Relaxed structures: Cmcm ScGe2(021) on R-3m PtCoO2(0001)

2 cells of ScGe2(021) on 9 of PtCoO2(0001), with [100] along [41-50]; the film is strained by −0.2% and −4.4% in the plane and +1.5% along its normal. The learned potential PET-MAD placed the film on the substrate, for up to three pairs of terminations. DFT then relaxed up to 6 Å on each side of the interface, with the rest of the substrate held and the rest of the film rigid, and the same atoms of each slab alone.

The interface (18 Co, 32 Ge, 36 O, 18 Pt and 16 Sc atoms), relaxed in r2SCAN+rVV10:
120
Lattice="-1.4077 7.3145 0 -8.4461 0 0 0 0 38.4" pbc="T T F"
O -7.036 0.813 7.116
O -4.221 0.813 7.116
O -1.405 0.813 7.116
O -8.444 3.251 7.116
O -5.628 3.251 7.116
O -2.813 3.251 7.116
O -7.036 5.689 7.116
O -4.221 5.689 7.116
O -1.405 5.689 7.116
Co -8.444 1.625 7.986
Co -5.629 1.625 7.986
Co -2.814 1.625 7.986
Co -7.037 4.063 7.986
Co -4.221 4.063 7.986
Co -1.406 4.063 7.986
Co -8.444 6.501 7.986
Co -5.629 6.501 7.986
Co -2.814 6.501 7.986
O -7.037 2.436 8.982
O -4.221 2.436 8.982
O -1.406 2.436 8.982
O -8.444 4.874 8.982
O -5.629 4.874 8.982
O -2.814 4.874 8.982
O -9.852 7.312 8.982
O -7.037 7.312 8.982
O -4.221 7.312 8.982
Pt -7.039 2.437 10.953
Pt -4.223 2.437 10.953
Pt -1.408 2.437 10.953
Pt -8.447 4.875 10.953
Pt -5.631 4.875 10.953
Pt -2.816 4.875 10.953
Pt -7.039 7.313 10.953
Pt -4.223 7.313 10.953
Pt -1.408 7.313 10.953
O -0.003 0.005 12.967
O -7.026 2.433 12.954
O -4.229 2.444 12.959
O -1.412 2.428 12.953
O -8.446 4.883 12.95
O -5.625 4.882 12.962
O -2.815 4.884 12.962
O -7.041 7.312 12.96
O -4.217 7.311 12.965
Co -7.036 0.813 13.936
Co -4.23 0.813 13.922
Co -1.402 0.813 13.942
Co -8.438 3.245 13.902
Co -5.632 3.254 13.931
Co -2.817 3.257 13.918
Co -7.04 5.692 13.929
Co -4.221 5.691 13.944
Co -1.401 5.694 13.929
O -1.379 4.056 14.844
O -8.425 1.633 14.896
O -5.632 1.634 14.885
O -2.838 1.642 14.854
O -7.055 4.065 14.868
O -4.227 4.066 14.916
O -8.451 6.499 14.895
O -5.624 6.497 14.889
O -2.808 6.496 14.928
Pt -2.863 1.682 16.926
Pt -1.297 4.058 16.932
Pt -7.072 3.971 16.987
Pt -5.598 6.471 17.046
Pt -8.485 1.583 17.095
Pt -5.559 1.638 17.073
Pt -4.276 4.051 17.092
Pt -2.778 6.438 17.108
Pt -8.336 6.584 17.093
Ge -1.704 0.945 18.762
Ge -2.56 4.577 18.769
Ge -5.41 0.035 18.902
Ge -5.975 3.801 19.03
Sc -8.646 3.222 19.461
Sc -9.403 6.834 19.578
Sc -3.866 2.333 19.803
Sc -4.516 6.063 19.916
Ge -6.526 1.774 20.677
Ge -7.204 5.425 20.701
Ge -1.268 1.077 21.131
Ge -1.94 4.7 21.111
Ge -3.617 0.534 21.947
Ge -4.313 4.165 21.934
Ge -7.638 3.441 22.364
Ge -8.355 7.088 22.402
Sc -1.951 2.817 23.086
Sc -2.654 6.464 23.07
Sc -5.424 2.029 23.365
Sc -6.117 5.683 23.355
Ge -8.194 1.399 24.075
Ge -8.898 5.056 24.075
Ge -3.06 0.654 24.455
Ge -3.764 4.311 24.455
Ge -5.319 0.136 25.42
Ge -6.022 3.793 25.42
Ge -0.897 3.058 25.794
Ge -1.601 6.715 25.794
Sc -3.611 2.438 26.455
Sc -4.315 6.095 26.455
Sc -7.113 1.647 26.798
Sc -7.817 5.304 26.798
Ge -1.381 1.04 27.49
Ge -2.085 4.698 27.49
Ge -4.604 0.313 27.921
Ge -5.308 3.971 27.921
Ge -7.56 3.454 28.878
Ge -8.264 7.111 28.878
Ge -2.611 2.681 29.278
Ge -3.315 6.338 29.278
Sc -5.33 2.045 29.998
Sc -6.034 5.702 29.998
Sc -0.353 1.274 30.238
Sc -1.057 4.931 30.238
Ge -3.001 0.694 30.881
Ge -3.705 4.351 30.881
Ge -7.392 3.48 31.348
Ge -8.096 7.137 31.348

The strained slab of Cmcm ScGe2(021) alone (32 Ge and 16 Sc atoms), relaxed in r2SCAN+rVV10:
48
Lattice="-1.4077 7.3145 0 -8.4461 0 0 0 0 25.92" pbc="T T F"
Ge -1.659 0.98 6.567
Ge -2.362 4.637 6.567
Ge -5.26 0.145 7.072
Ge -5.963 3.802 7.071
Sc -8.711 3.179 7.581
Sc -9.415 6.837 7.581
Sc -3.682 2.422 7.92
Sc -4.386 6.079 7.92
Ge -6.501 1.783 8.509
Ge -7.205 5.441 8.509
Ge -1.424 1.02 9.013
Ge -2.127 4.678 9.013
Ge -3.7 0.507 9.965
Ge -4.404 4.164 9.965
Ge -7.617 3.456 10.356
Ge -8.32 7.113 10.356
Sc -1.906 2.822 11.069
Sc -2.61 6.479 11.069
Sc -5.401 2.041 11.443
Sc -6.104 5.699 11.443
Ge -8.143 1.419 12.102
Ge -8.847 5.077 12.102
Ge -3.01 0.674 12.482
Ge -3.714 4.331 12.482
Ge -5.268 0.156 13.446
Ge -5.972 3.814 13.446
Ge -0.846 3.078 13.821
Ge -1.55 6.735 13.821
Sc -3.561 2.458 14.482
Sc -4.264 6.115 14.482
Sc -7.063 1.667 14.824
Sc -7.767 5.324 14.824
Ge -1.33 1.061 15.517
Ge -2.034 4.718 15.517
Ge -4.553 0.334 15.947
Ge -5.257 3.991 15.947
Ge -7.51 3.474 16.905
Ge -8.213 7.132 16.905
Ge -2.56 2.701 17.305
Ge -3.264 6.358 17.305
Sc -5.28 2.065 18.025
Sc -5.984 5.722 18.025
Sc -0.303 1.294 18.265
Sc -1.007 4.951 18.265
Ge -2.95 0.714 18.907
Ge -3.654 4.372 18.907
Ge -7.342 3.5 19.374
Ge -8.046 7.157 19.374
